Relaxed structures from a DFT study of Sn at the (10-11)[1-210] symmetric tilt grain boundary in hcp Ru

They can include metastable forms and reference structures, such as a clean host or a free molecule. Learned potentials proposed many of the starting structures, and made any amorphous part.

A slab (Ru139Sn), relaxed in r2SCAN with the first 20 atoms held:
140
Lattice="6.7603 -4.8633 0 6.7603 4.8633 0 0 0 39.89" pbc="T T F"
Ru 7.432 -4.081 17.035
Ru 3.376 0.782 17.035
Ru 6.08 0.782 17.035
Ru 8.784 0.782 17.035
Ru 11.488 0.782 17.035
Ru 6.08 -2.662 18.92
Ru 8.784 -2.662 18.92
Ru 2.024 -0.418 18.92
Ru 4.728 -0.418 18.92
Ru 7.432 -0.418 18.92
Ru 10.136 -0.418 18.92
Ru 12.84 -0.418 18.92
Ru 4.728 2.201 18.92
Ru 7.432 2.201 18.92
Ru 10.136 2.201 18.92
Ru 7.432 -4.086 20.806
Ru 3.376 0.777 20.806
Ru 6.08 0.777 20.806
Ru 8.784 0.777 20.806
Ru 11.488 0.777 20.806
Ru 2.025 -0.715 6.503
Ru 4.729 -0.715 6.502
Ru 7.433 -0.715 6.502
Ru 10.138 -0.715 6.503
Ru 6.081 4.148 6.503
Ru 4.728 -3.372 6.782
Ru 7.432 -3.372 6.782
Ru 3.376 1.491 6.782
Ru 6.08 1.491 6.782
Ru 8.784 1.491 6.782
Ru 3.376 -1.838 8.439
Ru 6.08 -1.838 8.439
Ru 8.784 -1.838 8.439
Ru 4.728 3.025 8.439
Ru 7.432 3.025 8.439
Ru 2.023 0.399 8.764
Ru 4.727 0.399 8.764
Ru 7.431 0.399 8.764
Ru 10.135 0.399 8.764
Ru 12.839 0.399 8.764
Ru 4.728 -2.982 10.515
Ru 7.432 -2.982 10.515
Ru 3.376 1.881 10.515
Ru 6.08 1.881 10.515
Ru 8.784 1.881 10.515
Ru 3.377 -0.739 10.854
Ru 6.081 -0.739 10.854
Ru 8.785 -0.739 10.854
Ru 11.489 -0.739 10.854
Ru 7.433 4.125 10.854
Ru 6.081 -4.107 12.553
Ru 2.024 0.756 12.553
Ru 4.728 0.756 12.553
Ru 7.433 0.756 12.553
Ru 10.137 0.756 12.553
Ru 4.728 -1.863 12.903
Ru 7.432 -1.863 12.903
Ru 10.137 -1.863 12.903
Ru 6.08 3 12.903
Ru 8.784 3 12.903
Ru 0.672 -0.379 14.626
Ru 3.376 -0.379 14.626
Ru 6.08 -0.379 14.626
Ru 8.784 -0.379 14.626
Ru 11.488 -0.379 14.626
Ru 6.08 -2.995 14.942
Ru 8.784 -2.996 14.941
Ru 4.728 1.868 14.941
Ru 7.432 1.868 14.941
Ru 10.136 1.868 14.941
Ru 4.728 -1.507 16.642
Ru 7.432 -1.507 16.642
Ru 10.136 -1.507 16.642
Ru 6.08 3.356 16.642
Ru 8.784 3.356 16.642
Ru 4.728 -1.508 21.198
Ru 7.431 -1.508 21.198
Ru 10.136 -1.509 21.198
Ru 6.08 3.355 21.199
Ru 8.784 3.355 21.198
Ru 6.081 -2.997 22.899
Ru 8.785 -2.999 22.896
Ru 4.729 1.865 22.897
Ru 7.432 1.864 22.897
Ru 10.137 1.865 22.896
Ru 0.671 -0.382 23.218
Ru 3.376 -0.382 23.218
Ru 6.08 -0.381 23.218
Ru 8.785 -0.382 23.218
Ru 11.489 -0.382 23.218
Ru 4.728 -1.869 24.937
Ru 7.432 -1.868 24.937
Ru 10.138 -1.868 24.939
Ru 6.08 2.996 24.941
Ru 8.783 2.996 24.939
Ru 6.08 -4.112 25.284
Ru 2.025 0.752 25.284
Ru 4.728 0.752 25.285
Ru 7.432 0.752 25.285
Ru 10.136 0.752 25.284
Ru 3.376 -0.741 26.992
Ru 6.08 -0.745 26.999
Ru 8.785 -0.741 26.992
Ru 11.485 -0.739 26.985
Ru 7.436 4.124 26.986
Ru 4.726 -2.981 27.331
Ru 7.434 -2.981 27.331
Ru 3.375 1.876 27.335
Ru 6.08 1.873 27.338
Ru 8.785 1.876 27.336
Ru 4.728 0.379 29.039
Ru 7.433 0.379 29.038
Ru 12.841 0.381 29.033
Ru 2.014 0.399 29.057
Ru 10.146 0.399 29.056
Ru 3.375 -1.854 29.386
Ru 6.08 -1.866 29.386
Ru 8.786 -1.854 29.386
Ru 4.728 3 29.375
Ru 7.432 3 29.375
Ru 4.74 -3.355 31.097
Ru 7.419 -3.355 31.097
Ru 3.375 1.525 31.123
Ru 6.08 1.518 31.106
Ru 8.785 1.525 31.124
Ru 4.74 -0.702 31.442
Ru 7.42 -0.702 31.441
Ru 6.079 4.135 31.428
Ru 2.028 -0.722 31.455
Ru 10.131 -0.722 31.455
Ru 3.348 -2.278 33.12
Ru 8.81 -2.28 33.12
Ru 4.699 2.632 33.111
Ru 7.462 2.631 33.111
Ru 0.623 0.356 33.405
Ru 3.38 0.405 33.389
Ru 8.78 0.405 33.389
Ru 11.536 0.356 33.404
Ru 6.08 0.521 33.402
Sn 6.079 -2.116 33.722
